Relaxed structures: P63/mmc Co(10-10) on Pm-3m FeCo(110)

6 cells of Co(10-10) on 5 of FeCo(110), with [0001] along [1-10]; the film is strained by −0.1% and −4.5% in the plane and +2.5% along its normal. The learned potential PET-MAD placed the film on the substrate, for up to three pairs of terminations. DFT then relaxed up to 6 Å on each side of the interface, with the rest of the substrate held and the rest of the film rigid, and the same atoms of each slab alone.

The strained slab of P63/mmc Co(10-10) alone (Co72), relaxed in r2SCAN+rVV10:
72
Lattice="0 3.9993 0 -14.1397 0 0 0 0 25.6" pbc="T T F"
Co -13.673 3.139 7.036
Co -11.316 3.139 7.036
Co -8.96 3.139 7.036
Co -6.603 3.139 7.036
Co -4.247 3.139 7.036
Co -1.89 3.139 7.036
Co -12.495 1.139 7.724
Co -10.138 1.139 7.724
Co -7.782 1.139 7.724
Co -5.425 1.139 7.724
Co -3.068 1.139 7.724
Co -0.712 1.139 7.724
Co -12.495 3.139 9.14
Co -10.138 3.139 9.14
Co -7.782 3.139 9.14
Co -5.425 3.139 9.14
Co -3.068 3.139 9.14
Co -0.712 3.139 9.14
Co -13.673 1.139 9.928
Co -11.316 1.139 9.928
Co -8.96 1.139 9.928
Co -6.603 1.139 9.928
Co -4.247 1.139 9.928
Co -1.89 1.139 9.928
Co -13.673 3.139 11.333
Co -11.316 3.139 11.333
Co -8.96 3.139 11.333
Co -6.603 3.139 11.333
Co -4.247 3.139 11.333
Co -1.89 3.139 11.333
Co -12.495 1.139 12.111
Co -10.138 1.139 12.111
Co -7.782 1.139 12.111
Co -5.425 1.139 12.111
Co -3.068 1.139 12.111
Co -0.712 1.139 12.111
Co -12.495 3.139 13.53
Co -10.138 3.139 13.53
Co -7.782 3.139 13.53
Co -5.425 3.139 13.53
Co -3.068 3.139 13.53
Co -0.712 3.139 13.53
Co -13.673 1.139 14.259
Co -11.316 1.139 14.259
Co -8.96 1.139 14.259
Co -6.603 1.139 14.259
Co -4.247 1.139 14.259
Co -1.89 1.139 14.259
Co -13.673 3.139 15.719
Co -11.316 3.139 15.719
Co -8.96 3.139 15.719
Co -6.603 3.139 15.719
Co -4.247 3.139 15.719
Co -1.89 3.139 15.719
Co -12.495 1.139 16.448
Co -10.138 1.139 16.448
Co -7.782 1.139 16.448
Co -5.425 1.139 16.448
Co -3.068 1.139 16.448
Co -0.712 1.139 16.448
Co -12.495 3.139 17.908
Co -10.138 3.139 17.908
Co -7.782 3.139 17.908
Co -5.425 3.139 17.908
Co -3.068 3.139 17.908
Co -0.712 3.139 17.908
Co -13.673 1.139 18.637
Co -11.316 1.139 18.637
Co -8.96 1.139 18.637
Co -6.603 1.139 18.637
Co -4.247 1.139 18.637
Co -1.89 1.139 18.637
